Relaxed point defects in ScBiSe3 (R3m)

Each is one defect in a periodic cell, named by the atoms that it adds and removes. Nearby atoms may have rearranged, and its site needn't be the most stable one. Unless it was free, the lattice is the bulk crystal's, which may come from another functional.

One Se vacancy (Bi10Sc10Se29, charge +2), relaxed in r2SCAN+rVV10:
49
Lattice="9.9673 -3.4528 0 -3.9869 2.3018 -9.6004 0 13.8111 0" pbc="T T T"
Sc 5.964 -1.145 -9.598
Sc 1.944 5.7 -9.585
Sc 5.977 5.685 -9.584
Sc -2.011 5.794 -9.583
Sc 2.036 12.654 -9.599
Sc 0.132 2.279 -9.543
Sc 4.033 2.286 -9.547
Se 2.007 8.031 -8.353
Se -0.016 11.539 -8.364
Se -1.956 14.943 -8.413
Se -0.055 4.57 -8.292
Se 3.965 4.59 -8.264
Se 5.909 8.018 -8.333
Se -1.976 8.071 -8.278
Se 3.989 11.481 -8.269
Se 2.036 1.112 -8.24
Se 6.012 1.114 -8.245
Se 1.99 10.366 -5.454
Se 4.052 -0.017 -5.352
Se 6.036 3.47 -5.377
Se -0.016 6.909 -5.375
Se 3.968 6.908 -5.431
Se -1.993 10.411 -5.419
Se 5.993 10.418 -5.371
Se 0.015 13.873 -5.386
Se 2.005 3.431 -5.343
Bi 4.044 2.31 -3.766
Bi 1.995 5.745 -3.757
Bi 5.959 5.8 -3.814
Bi 3.956 9.175 -3.835
Bi 7.963 9.218 -3.773
Bi -0.002 9.255 -3.823
Bi 1.982 12.651 -3.849
Bi 5.953 -1.191 -3.685
Bi 0.054 2.28 -3.716
Bi 8.003 2.378 -3.744
Se 1.812 1.255 -1.821
Se 7.963 4.392 -1.818
Se 4.155 11.633 -1.805
Se 3.979 4.605 -1.686
Se 2 8.079 -1.7
Se 6.004 8.058 -1.702
Se -0.007 11.482 -1.695
Se 7.993 -2.31 -1.63
Se 5.972 1.133 -1.627
Se 0.014 4.61 -1.638
Sc 3.988 6.911 -0.031
Sc 7.943 6.965 -0.018
Sc 1.892 10.288 -0.006

One Se vacancy (Bi10Sc10Se29, charge -2), loosely relaxed in r2SCAN+rVV10:
49
Lattice="9.9673 -3.4528 0 -3.9869 2.3018 -9.6004 0 13.8111 0" pbc="T T T"
Sc 3.946 2.261 -9.557
Sc -2.005 12.661 -9.598
Sc -0.043 2.3 -9.52
Se -2.03 8.035 -8.367
Se 5.983 1.129 -8.276
Se 3.977 4.598 -8.312
Se 5.956 8.018 -8.301
Se 1.975 8.051 -8.32
Se -0.02 11.458 -8.306
Se 3.97 11.464 -8.316
Se 1.983 1.085 -8.239
Se -0.032 4.622 -8.225
Se -2.041 14.921 -8.22
Se 4.01 0.033 -5.368
Se 6.058 3.412 -5.43
Se 2.108 3.536 -5.444
Se 0.065 6.983 -5.441
Se 4.051 6.991 -5.363
Se -1.98 10.394 -5.393
Se -0.008 13.866 -5.409
Se 2.014 10.437 -5.35
Se 6.038 10.507 -5.347
Bi 8.048 1.519 -4.07
Bi 0.012 2.52 -3.928
Bi 1.988 5.858 -3.86
Bi 4.067 2.354 -3.835
Bi 6.044 5.674 -3.819
Bi -0.018 9.162 -3.813
Bi 4.034 9.324 -3.755
Bi 7.982 9.292 -3.782
Bi 6.069 -0.911 -3.725
Bi 1.976 12.745 -3.748
Se -0.081 4.585 -1.697
Se 3.977 4.587 -1.682
Se 7.948 4.584 -1.684
Se 5.974 8.038 -1.698
Se 1.984 8.06 -1.7
Se -0.006 11.521 -1.664
Se 7.973 -2.308 -1.648
Se 2.043 1.105 -1.58
Se 3.927 11.493 -1.596
Se 5.911 1.116 -1.535
Sc 9.928 3.463 -0.059
Sc 7.971 6.858 -0.053
Sc 1.997 3.405 -0.027
Sc 5.963 3.448 -0.016
Sc 3.982 6.886 -0.045
Sc 5.971 10.332 -0.013
Sc 0.001 13.796 -0.006

One Se vacancy (Bi10Sc10Se29, charge +1, atomic moments summing to 0.6 μB), relaxed in r2SCAN+rVV10:
49
Lattice="9.9673 -3.4528 0 -3.9869 2.3018 -9.6004 0 13.8111 0" pbc="T T T"
Sc 0.045 2.291 -9.59
Sc 4.009 2.292 -9.555
Sc 1.959 5.721 -9.585
Sc 5.982 5.724 -9.592
Sc -2.003 5.772 -9.593
Se 1.993 1.123 -8.283
Se 5.999 1.118 -8.269
Se -0.043 4.577 -8.292
Se 3.976 4.597 -8.275
Se 2.002 8.039 -8.339
Se 5.961 8.043 -8.332
Se -1.983 8.061 -8.29
Se -0.007 11.515 -8.342
Se 3.983 11.474 -8.296
Se -1.979 14.947 -8.35
Se 4.063 -0.004 -5.361
Se 1.964 3.449 -5.358
Se 6.028 3.432 -5.372
Se -0.028 6.874 -5.369
Se 3.993 6.922 -5.41
Se -1.984 10.384 -5.409
Se 1.999 10.371 -5.42
Se 6.02 10.434 -5.373
Se 0.011 13.888 -5.378
Bi 3.997 2.307 -3.782
Bi 7.984 2.255 -3.752
Bi 2.001 5.755 -3.772
Bi 5.975 5.761 -3.8
Bi 0 9.218 -3.808
Bi 3.984 9.214 -3.811
Bi 7.979 9.216 -3.789
Bi 1.999 12.669 -3.814
Bi 6.049 -1.123 -3.728
Bi -0.053 2.334 -3.737
Se 1.876 1.212 -1.761
Se 7.964 4.468 -1.756
Se 4.084 11.586 -1.759
Se 3.986 4.6 -1.683
Se 5.998 8.046 -1.704
Se 2.007 8.078 -1.7
Se 0.006 11.49 -1.7
Se 7.987 -2.306 -1.647
Se 5.974 1.141 -1.647
Se 0.004 4.609 -1.646
Sc 3.987 6.903 -0.033
Sc 7.965 6.921 -0.036
Sc 1.959 10.331 -0.032
Sc 5.999 10.343 -0.009
Sc 9.962 10.35 -0.001

One Se vacancy (Bi10Sc10Se29, charge -1, atomic moments summing to 0.7 μB), relaxed in r2SCAN+rVV10:
49
Lattice="9.9673 -3.4528 0 -3.9869 2.3018 -9.6004 0 13.8111 0" pbc="T T T"
Sc -0.029 2.284 -9.583
Sc 3.986 2.265 -9.567
Se 1.984 1.11 -8.287
Se 6.001 1.116 -8.282
Se -0.004 4.589 -8.273
Se 3.987 4.588 -8.301
Se -2.002 8.041 -8.329
Se 5.973 8.04 -8.305
Se 1.983 8.051 -8.305
Se -0.008 11.483 -8.311
Se 3.977 11.484 -8.325
Se -2.014 14.942 -8.269
Se 3.988 0.02 -5.385
Se 6.028 3.39 -5.387
Se 2.034 3.509 -5.406
Se -0.01 6.852 -5.383
Se 4.032 6.953 -5.374
Se -1.975 10.375 -5.392
Se 1.991 10.389 -5.364
Se 6.03 10.467 -5.383
Se -0.016 13.898 -5.388
Bi 7.99 1.897 -3.865
Bi -0.085 2.507 -3.858
Bi 6.072 -0.972 -3.82
Bi 3.987 2.315 -3.802
Bi 6.023 5.7 -3.796
Bi 2.014 5.799 -3.802
Bi -0.025 9.16 -3.791
Bi 4.021 9.287 -3.774
Bi 7.98 9.268 -3.793
Bi 1.965 12.717 -3.763
Se 7.98 -2.295 -1.674
Se -0.004 4.586 -1.661
Se 3.993 4.59 -1.675
Se 7.962 4.581 -1.681
Se 5.977 8.037 -1.703
Se 1.995 8.064 -1.69
Se -0.009 11.497 -1.687
Se 3.958 11.508 -1.659
Se 2.024 1.123 -1.642
Se 5.992 1.141 -1.633
Sc 2.013 3.422 -0.008
Sc 5.979 3.455 0
Sc 9.956 3.461 -0.022
Sc 3.987 6.898 -0.031
Sc 7.971 6.876 -0.038
Sc 5.974 10.34 -0.028
Sc 1.995 10.362 -0.018
Sc 0.004 13.799 -0.022

One Se vacancy (Bi10Sc10Se29, charge -3, atomic moments summing to 0.7 μB), relaxed in r2SCAN+rVV10:
49
Lattice="9.9673 -3.4528 0 -3.9869 2.3018 -9.6004 0 13.8111 0" pbc="T T T"
Sc -3.976 2.309 -9.598
Sc 0.005 9.217 -9.577
Sc 3.995 9.191 -9.586
Sc -1.988 12.703 -9.553
Sc 1.994 12.688 -9.579
Se 2.003 1.167 -8.262
Se 5.948 1.171 -8.301
Se 3.988 4.619 -8.291
Se -0.006 4.653 -8.297
Se -2.008 8.064 -8.289
Se 1.986 8.07 -8.268
Se 5.984 8.053 -8.26
Se -0.003 11.51 -8.259
Se 3.984 11.519 -8.271
Se -1.989 15.004 -8.23
Bi -1.998 4.047 -5.588
Se 2.055 3.528 -5.362
Se 3.947 0.065 -5.347
Se 6.069 3.435 -5.259
Se -0.012 6.933 -5.333
Se 4.018 6.976 -5.314
Se -1.979 10.376 -5.348
Se 2.014 10.425 -5.297
Se 6.026 10.426 -5.338
Se 0.001 13.858 -5.33
Bi 6.073 -0.951 -3.822
Bi 4.072 2.374 -3.759
Bi -0.08 2.506 -3.838
Bi 6.005 5.669 -3.764
Bi 1.897 5.823 -3.791
Bi -0.039 9.11 -3.772
Bi 7.98 9.249 -3.735
Bi 4.019 9.272 -3.725
Bi 1.981 12.733 -3.692
Se 7.97 -2.287 -1.641
Se 2.022 1.14 -1.579
Se 5.974 1.188 -1.617
Se 0.006 4.623 -1.634
Se 4.005 4.638 -1.635
Se 7.979 4.655 -1.616
Se 2.001 8.092 -1.632
Se 5.978 8.09 -1.614
Se 0 11.54 -1.612
Se 3.94 11.509 -1.568
Sc 4.013 0.044 -0.009
Sc 7.94 0.049 -0.043
Sc 1.951 3.489 -0.048
Sc 6.009 3.483 -0.027
Sc 9.945 3.472 -0.029

One Sc vacancy (Bi10Sc9Se30, charge -3), relaxed in r2SCAN+rVV10:
49
Lattice="9.9673 -3.4528 0 -3.9869 2.3018 -9.6004 0 13.8111 0" pbc="T T T"
Sc -0.048 2.237 -9.577
Sc 4.047 2.261 -9.593
Sc -2.066 5.719 -9.596
Sc 3.968 9.265 -9.585
Sc 2.056 12.598 -9.559
Sc -1.991 12.72 -9.584
Se 2.014 1.132 -8.321
Se 5.98 1.206 -8.327
Se -0.017 4.582 -8.324
Se 3.967 4.618 -8.332
Se 1.961 8.014 -8.326
Se 5.963 8.04 -8.313
Se -2.005 8.071 -8.333
Se 3.898 11.425 -8.267
Se -0.019 11.464 -8.321
Se -1.915 14.895 -8.3
Se 3.956 0.032 -5.385
Se -1.976 3.439 -5.388
Se 1.988 3.446 -5.37
Se 6.027 3.498 -5.441
Se 0.03 6.908 -5.401
Se 4.006 6.923 -5.411
Se 1.997 10.399 -5.366
Se 6.015 10.378 -5.377
Se -1.952 10.407 -5.348
Se 0.003 13.825 -5.343
Bi 7.968 2.32 -3.837
Bi 5.981 5.73 -3.804
Bi 1.972 5.755 -3.804
Bi 3.994 9.227 -3.799
Bi 6.014 -1.162 -3.716
Bi -0.012 2.28 -3.702
Bi 3.946 2.256 -3.724
Bi 7.989 9.232 -3.685
Bi 0.01 9.286 -3.677
Bi 1.998 12.698 -3.707
Se 2.077 1.197 -1.761
Se 7.907 -2.252 -1.749
Se 5.993 1.151 -1.687
Se 0.011 4.633 -1.708
Se 3.994 4.62 -1.692
Se 7.954 4.592 -1.689
Se 1.999 8.049 -1.688
Se 5.968 8.057 -1.688
Se -0.005 11.455 -1.722
Se 3.999 11.483 -1.687
Sc 5.948 3.431 -0.039
Sc 9.954 3.467 -0.026
Sc 3.978 6.891 -0.027

One Bi vacancy (Bi9Sc10Se30, charge -3), relaxed in r2SCAN+rVV10:
49
Lattice="9.9673 -3.4528 0 -3.9869 2.3018 -9.6004 0 13.8111 0" pbc="T T T"
Se 1.98 1.141 -8.326
Se 5.973 1.149 -8.308
Se -0.005 4.591 -8.312
Se 4 4.58 -8.317
Se -1.996 8.03 -8.307
Se 1.996 8.029 -8.31
Se 5.991 8.037 -8.293
Se 0.007 11.488 -8.299
Se 3.97 11.491 -8.296
Se -2.008 14.972 -8.306
Se -2.049 3.439 -5.366
Se 5.988 3.434 -5.394
Se 2.002 3.476 -5.369
Se 4.024 6.921 -5.355
Se -1.972 10.361 -5.35
Se 2.022 10.384 -5.382
Se -0.01 13.836 -5.394
Se 4.064 -0.039 -5.322
Se 0.03 6.932 -5.349
Se 5.995 10.507 -5.27
Bi 3.987 2.163 -3.813
Bi 7.926 2.156 -3.821
Bi -0.138 2.337 -3.848
Bi 5.992 5.725 -3.77
Bi 2.011 5.751 -3.77
Bi 4.097 9.333 -3.8
Bi 7.895 9.325 -3.802
Bi 2.099 12.718 -3.815
Bi 0.017 9.224 -3.738
Se 7.987 -2.322 -1.654
Se 2 1.152 -1.676
Se 5.984 1.16 -1.659
Se 0.002 4.6 -1.677
Se 3.992 4.613 -1.657
Se 7.99 4.615 -1.665
Se 5.981 8.042 -1.675
Se 1.994 8.044 -1.648
Se -0.001 11.495 -1.633
Se 3.974 11.501 -1.647
Sc 7.947 -0.02 -0.056
Sc 3.976 -0.009 -0.049
Sc 1.996 3.429 -0.025
Sc 5.987 3.403 -0.039
Sc 0.013 6.915 -0.022
Sc 3.995 6.889 -0.013
Sc 8.002 6.89 -0.01
Sc 2.018 10.387 -0.028
Sc 5.976 10.368 -0.045
Sc 9.924 10.363 -0.031

One interstitial Se atom (Bi10Sc10Se31, charge -2), loosely relaxed in r2SCAN+rVV10:
51
Lattice="9.9673 -3.4528 0 -3.9869 2.3018 -9.6004 0 13.8111 0" pbc="T T T"
Sc -3.961 2.308 -9.551
Sc 0.049 2.266 -9.564
Sc 4.049 2.274 -9.592
Sc 1.999 5.704 -9.575
Sc 2.011 12.652 -9.569
Sc -1.987 5.773 -9.509
Sc -0.084 9.259 -9.51
Sc -1.882 12.771 -9.524
Se 6.007 8.251 -8.422
Se 2.024 1.116 -8.281
Se 4.062 4.579 -8.253
Se 2.022 8.099 -8.255
Se 4.001 11.508 -8.258
Se 5.981 1.13 -8.204
Se 0.028 4.539 -8.165
Se -2.067 8.089 -8.229
Se 0.06 11.545 -8.169
Se -1.962 15.044 -8.2
Bi 2.303 5.907 -6.086
Se 4.865 7.272 -5.895
Se -0.304 7.06 -5.476
Se 1.999 3.1 -5.444
Se 4.028 0.014 -5.262
Se -1.944 3.496 -5.286
Se 1.996 10.332 -5.349
Se 6.005 10.438 -5.291
Se 5.935 3.425 -5.249
Se -1.928 10.318 -5.168
Se 0.007 13.826 -5.25
Bi 3.876 8.88 -3.865
Bi 6.004 -1.172 -3.704
Bi 3.935 2.336 -3.657
Bi 8.029 2.323 -3.665
Bi 0.033 2.372 -3.673
Bi 5.631 5.768 -3.739
Bi 0.034 9.111 -3.693
Bi 7.952 9.188 -3.713
Bi 2.004 12.608 -3.701
Se 2.726 6.221 -3.514
Se 0.022 11.567 -1.653
Se 8.008 -2.305 -1.599
Se 2.011 1.14 -1.577
Se 6.015 1.154 -1.581
Se 0.018 4.626 -1.567
Se 7.958 4.623 -1.62
Se 5.934 8.044 -1.594
Se 4.033 11.52 -1.626
Se 2.003 8.252 -1.354
Se 4.046 4.46 -1.343
Sc 7.985 6.967 -0.053
Sc 0.04 7.006 -0.022

One interstitial Sc atom (Bi10Sc11Se30, charge +3), relaxed in r2SCAN+rVV10:
51
Lattice="9.9673 -3.4528 0 -3.9869 2.3018 -9.6004 0 13.8111 0" pbc="T T T"
Sc 5.935 -1.121 -9.59
Sc 3.992 2.312 -9.552
Sc -2.007 5.704 -9.593
Sc -0.035 9.101 -9.587
Sc 3.922 9.234 -9.597
Sc 2.038 12.706 -9.589
Se 6.083 8.086 -8.378
Se -0.104 11.533 -8.359
Se -1.979 14.842 -8.366
Se 1.973 1.145 -8.268
Se 5.98 1.123 -8.25
Se 0.01 4.575 -8.305
Se 3.994 4.612 -8.281
Se -2.02 8.025 -8.284
Se 1.981 8.044 -8.266
Se 3.972 11.506 -8.265
Sc -2.005 12.653 -6.872
Se 4.018 0.022 -5.42
Se 1.985 3.424 -5.433
Se -1.952 3.528 -5.409
Se 5.974 3.485 -5.378
Se -0.005 6.939 -5.447
Se 4 6.867 -5.42
Se 2.034 10.351 -5.423
Se -2.013 10.424 -5.267
Se 6.043 10.361 -5.297
Se -0.047 13.803 -5.291
Bi 1.955 5.71 -3.867
Bi 6.027 -1.008 -3.789
Bi 3.959 2.289 -3.794
Bi -0.009 2.383 -3.756
Bi 7.983 2.366 -3.788
Bi 3.952 9.126 -3.809
Bi 0.048 9.175 -3.809
Bi 2.061 12.623 -3.8
Bi 5.882 5.703 -3.708
Bi 7.93 9.23 -3.459
Se 2.002 8 -1.752
Se 4.044 11.524 -1.755
Se 1.979 1.116 -1.652
Se 6.004 1.139 -1.691
Se 0.003 4.572 -1.68
Se 3.986 4.605 -1.683
Se -0.021 11.526 -1.684
Se 7.968 -2.264 -1.627
Se 8.005 4.632 -1.643
Se 5.935 8.065 -1.602
Sc 2.024 10.349 -0.422
Sc 4.05 0.029 -0.046
Sc 5.992 3.458 -0.003
Sc -0.008 6.819 -0.043

One interstitial Sc atom (Bi10Sc11Se30, charge +2, atomic moments summing to 0.7 μB), relaxed in r2SCAN+rVV10:
51
Lattice="9.9673 -3.4528 0 -3.9869 2.3018 -9.6004 0 13.8111 0" pbc="T T T"
Sc 3.988 2.301 -9.57
Sc -2.003 5.712 -9.594
Sc -0.032 9.125 -9.595
Sc 3.937 9.233 -9.599
Se 1.976 1.142 -8.273
Se 5.979 1.127 -8.271
Se 0.008 4.578 -8.306
Se 3.985 4.599 -8.288
Se -2.018 8.029 -8.286
Se 1.98 8.043 -8.278
Se 6.02 8.053 -8.344
Se -0.051 11.508 -8.341
Se 3.974 11.51 -8.271
Se -1.983 14.917 -8.336
Sc -2.003 12.661 -6.898
Se 4.012 0.018 -5.406
Se 1.985 3.42 -5.424
Se -1.947 3.525 -5.411
Se 5.975 3.485 -5.378
Se 0.005 6.942 -5.429
Se 4.003 6.877 -5.417
Se 2.034 10.349 -5.408
Se -2.008 10.369 -5.305
Se 5.989 10.394 -5.343
Se 0.005 13.828 -5.319
Bi 1.969 5.721 -3.852
Bi 6.024 -1.042 -3.787
Bi 3.961 2.291 -3.791
Bi -0.011 2.367 -3.755
Bi 7.978 2.352 -3.787
Bi 3.963 9.133 -3.788
Bi 0.05 9.188 -3.783
Bi 2.051 12.615 -3.775
Bi 5.893 5.712 -3.714
Bi 7.944 9.212 -3.57
Se 1.985 1.128 -1.66
Se 5.999 1.141 -1.69
Se 0.006 4.578 -1.68
Se 3.988 4.605 -1.683
Se 2 8.01 -1.74
Se -0.036 11.535 -1.694
Se 4.036 11.526 -1.749
Se 7.968 -2.282 -1.642
Se 7.998 4.629 -1.645
Se 5.949 8.068 -1.611
Sc 2.012 10.356 -0.287
Sc 9.929 -3.439 -0.007
Sc 4.038 0.012 -0.041
Sc 5.986 3.454 -0.002
Sc -0.01 6.839 -0.032
Sc 6.014 10.395 0

One interstitial Bi atom (Bi11Sc10Se30, charge +5), relaxed in r2SCAN+rVV10:
51
Lattice="9.9673 -3.4528 0 -3.9869 2.3018 -9.6004 0 13.8111 0" pbc="T T T"
Sc 5.896 5.646 -9.538
Sc -2.159 5.702 -9.54
Sc 2.113 5.708 -9.547
Sc 4.136 9.088 -9.541
Sc -1.928 12.804 -9.536
Sc 1.943 12.794 -9.532
Sc 0.051 9.166 -8.86
Se -0.031 4.621 -8.36
Se 3.968 11.485 -8.351
Se 5.844 1.064 -8.298
Se 1.961 1.247 -8.297
Se -2.002 15.075 -8.28
Se 3.974 4.458 -8.229
Se 6.112 7.99 -8.239
Se -2.136 7.949 -8.115
Se 2.206 7.938 -8.077
Se 0.002 11.666 -8.111
Se 4.058 6.897 -5.728
Se 1.896 3.302 -5.618
Se 6.022 3.26 -5.605
Se 6.128 10.502 -5.599
Se -0.106 6.959 -5.545
Se -1.776 10.358 -5.492
Se 1.912 10.518 -5.546
Se 3.93 0.084 -5.393
Se -1.996 3.494 -5.418
Se -0.068 13.8 -5.335
Bi 1.815 5.611 -4.284
Bi 6.179 5.576 -4.289
Bi 4.026 9.455 -4.309
Bi 3.933 2.336 -3.859
Bi 5.963 -1.088 -3.817
Bi -0.066 2.302 -3.772
Bi 7.953 2.266 -3.766
Bi 0.074 9.192 -3.761
Bi 7.934 9.219 -3.762
Bi 1.96 12.72 -3.712
Bi 4.012 6.932 -2.423
Se 7.939 -2.331 -1.751
Se 5.97 1.199 -1.76
Se 1.981 1.183 -1.721
Se 0.039 4.643 -1.711
Se 0.017 11.464 -1.7
Se 3.998 11.469 -1.702
Se 8 4.611 -1.646
Se 3.983 4.53 -1.259
Se 1.907 8.116 -1.301
Se 6.098 8.086 -1.216
Sc 3.969 0.013 -0.086
Sc 7.939 -0.03 -0.097
Sc -0.015 13.796 -0.065

One interstitial Bi atom (Bi11Sc10Se30, charge +3), loosely relaxed in r2SCAN+rVV10:
51
Lattice="9.9673 -3.4528 0 -3.9869 2.3018 -9.6004 0 13.8111 0" pbc="T T T"
Sc -2.01 5.693 -9.568
Sc 2.007 5.76 -9.578
Sc 3.999 2.335 -9.546
Se 5.996 8.062 -8.474
Se -0.019 11.489 -8.461
Se -1.98 14.93 -8.468
Se 1.981 1.146 -8.272
Se 0.014 4.572 -8.279
Se 3.996 4.609 -8.251
Se -2.015 8.02 -8.26
Se 1.974 8.057 -8.266
Se 3.971 11.508 -8.292
Se 5.966 1.12 -8.242
Bi -1.981 12.659 -6.886
Se 1.992 3.427 -5.452
Se 0.007 6.932 -5.454
Se 4.022 0.019 -5.424
Se -1.943 3.506 -5.414
Se 5.973 3.475 -5.377
Se 4.021 6.868 -5.421
Se 1.986 10.361 -5.403
Se -2.042 10.313 -5.178
Se 5.932 10.443 -5.225
Se 0.071 13.858 -5.198
Bi 1.97 5.716 -3.892
Bi 6.016 -0.974 -3.768
Bi 3.946 2.285 -3.814
Bi 7.989 2.355 -3.806
Bi 0.037 9.139 -3.767
Bi 3.915 9.126 -3.809
Bi 2.099 12.625 -3.754
Bi 0.021 2.416 -3.736
Bi 5.871 5.662 -3.667
Bi 7.915 9.232 -3.446
Se 6.018 1.181 -1.67
Se -0.001 4.584 -1.655
Se 3.96 4.563 -1.658
Se 2 7.964 -1.742
Se -0.034 11.531 -1.718
Se 4.066 11.518 -1.749
Se 7.982 -2.25 -1.648
Se 2.003 1.13 -1.639
Se 7.986 4.614 -1.636
Se 5.929 8.055 -1.638
Sc 2.018 10.342 -0.469
Sc 4.091 0.057 -0.059
Sc 9.892 -3.396 -0.017
Sc 3.944 6.746 -0.022
Sc 0.003 6.781 -0.03
Sc 7.87 6.942 -0.03
Sc 6.054 10.438 -0.022

One interstitial Bi atom (Bi11Sc10Se30, charge +2, atomic moments summing to 0.8 μB), relaxed in r2SCAN+rVV10:
51
Lattice="9.9673 -3.4528 0 -3.9869 2.3018 -9.6004 0 13.8111 0" pbc="T T T"
Sc 3.993 2.324 -9.565
Sc -2.006 5.705 -9.572
Sc 2.003 5.756 -9.589
Se 5.87 7.99 -8.4
Se 0.095 11.422 -8.402
Se -1.982 15.074 -8.41
Se 1.982 1.145 -8.276
Se 5.961 1.134 -8.26
Se 0.016 4.587 -8.284
Se 3.985 4.595 -8.265
Se -2.015 8.025 -8.271
Se 1.969 8.049 -8.284
Se 3.983 11.507 -8.303
Bi -1.979 12.666 -7.015
Se 4.011 0.006 -5.416
Se 1.997 3.44 -5.448
Se -1.944 3.501 -5.411
Se 5.977 3.47 -5.392
Se 0.019 6.934 -5.439
Se 4.011 6.887 -5.407
Se 1.985 10.364 -5.385
Se -2.024 10.305 -5.197
Se 5.921 10.433 -5.236
Se 0.084 13.854 -5.2
Bi 1.982 5.726 -3.866
Bi 6.008 -1.011 -3.77
Bi 3.952 2.283 -3.818
Bi 7.988 2.347 -3.812
Bi 3.914 9.146 -3.778
Bi 0.028 2.4 -3.739
Bi 5.889 5.67 -3.689
Bi 0.036 9.147 -3.744
Bi 2.086 12.626 -3.726
Bi 7.934 9.22 -3.521
Se 7.983 -2.26 -1.669
Se 2.006 1.149 -1.658
Se 6.017 1.183 -1.679
Se -0.004 4.588 -1.656
Se 3.963 4.559 -1.666
Se 7.974 4.607 -1.654
Se 1.997 7.974 -1.715
Se 5.945 8.054 -1.667
Se -0.04 11.534 -1.704
Se 4.063 11.522 -1.712
Sc 2 10.337 -0.329
Sc 4.086 0.055 -0.064
Sc 9.897 -3.397 -0.038
Sc -0.009 6.794 -0.037
Sc 3.948 6.762 -0.037
Sc 7.872 6.934 -0.042
Sc 6.05 10.424 -0.033

Se in place of one Sc atom (Bi10Sc9Se31, charge +1), loosely relaxed in r2SCAN+rVV10:
50
Lattice="9.9673 -3.4528 0 -3.9869 2.3018 -9.6004 0 13.8111 0" pbc="T T T"
Sc 5.983 5.714 -9.586
Sc 2.01 5.769 -9.572
Sc 0.011 9.202 -9.568
Se 5.961 12.641 -9.392
Se 5.968 1.024 -8.257
Se 1.924 1.169 -8.3
Se 3.991 4.544 -8.274
Se -0.001 4.604 -8.273
Se -1.997 8.002 -8.274
Se 5.977 8.022 -8.271
Se 2.03 8.08 -8.265
Se 0.001 11.546 -8.285
Se 4.059 11.561 -8.257
Se -2.115 15.011 -8.266
Se 3.963 0.037 -5.378
Se -1.979 3.453 -5.374
Se 1.989 3.462 -5.382
Se 6.002 3.459 -5.407
Se 0.026 6.917 -5.395
Se 4.002 6.918 -5.384
Se -1.968 10.388 -5.367
Se 2.016 10.381 -5.366
Se -0.015 13.832 -5.352
Se 6 10.362 -5.347
Bi 5.968 -1.139 -3.764
Bi 3.961 2.313 -3.764
Bi 7.987 2.311 -3.807
Bi 1.986 5.743 -3.786
Bi 5.992 5.757 -3.795
Bi -0.001 9.216 -3.755
Bi 3.984 9.199 -3.761
Bi 1.972 12.685 -3.752
Bi -0.008 2.305 -3.735
Bi 7.972 9.211 -3.716
Se 7.889 -2.247 -1.691
Se 2.05 1.196 -1.702
Se 5.98 1.183 -1.665
Se 7.986 4.582 -1.663
Se 0.005 11.425 -1.677
Se 3.945 11.52 -1.651
Se 0.001 4.59 -1.645
Se 4.018 4.627 -1.644
Se 2.003 8.029 -1.644
Se 5.991 8.052 -1.635
Sc 3.994 0.068 -0.055
Sc 2.066 3.46 -0.057
Sc 8.011 6.837 -0.051
Sc 5.921 10.424 -0.064
Sc 7.898 0.001 -0.046
Sc 1.953 10.276 -0.045

Se in place of one Sc atom (Bi10Sc9Se31, charge -3), relaxed in r2SCAN+rVV10:
50
Lattice="9.9673 -3.4528 0 -3.9869 2.3018 -9.6004 0 13.8111 0" pbc="T T T"
Sc 3.973 9.233 -9.599
Sc 2.029 12.569 -9.581
Sc -2.171 5.488 -9.498
Se -3.518 3.339 -8.685
Se 1.994 1.11 -8.359
Se 3.913 4.655 -8.376
Se -1.987 8.004 -8.373
Se 0.027 4.538 -8.346
Se 1.959 7.992 -8.346
Se 5.968 7.993 -8.334
Se -0.029 11.407 -8.344
Se -1.783 14.726 -8.288
Se 3.825 11.362 -8.248
Se 5.652 1.956 -7.88
Se 3.943 -0.036 -5.457
Se -1.99 3.443 -5.411
Se 1.983 3.422 -5.422
Se 0.042 6.876 -5.413
Se 4.018 6.876 -5.404
Se 1.994 10.332 -5.413
Se 6.02 10.343 -5.407
Se 0.002 13.78 -5.381
Se 6.097 3.605 -5.349
Se -1.953 10.399 -5.346
Bi 5.995 -1.198 -3.761
Bi 3.939 2.214 -3.81
Bi -0.022 2.254 -3.761
Bi 8.004 2.313 -3.82
Bi 1.985 5.709 -3.821
Bi 3.993 9.192 -3.831
Bi 2.007 12.64 -3.778
Bi 5.992 5.759 -3.709
Bi 7.999 9.202 -3.703
Bi 0.007 9.254 -3.703
Se 2.132 1.154 -1.885
Se 7.875 -2.248 -1.783
Se 5.956 1.15 -1.735
Se 0.012 4.534 -1.689
Se 3.965 4.567 -1.718
Se 7.976 4.573 -1.697
Se 1.999 7.987 -1.72
Se 5.978 8.073 -1.676
Se 0.004 11.439 -1.732
Se 3.991 11.447 -1.724
Sc 7.886 -0.009 -0.128
Sc 5.923 3.437 -0.097
Sc 3.972 6.832 -0.056
Sc 1.996 10.311 -0.053
Sc 3.94 -0.093 -0.032
Sc 0.005 6.863 -0.035
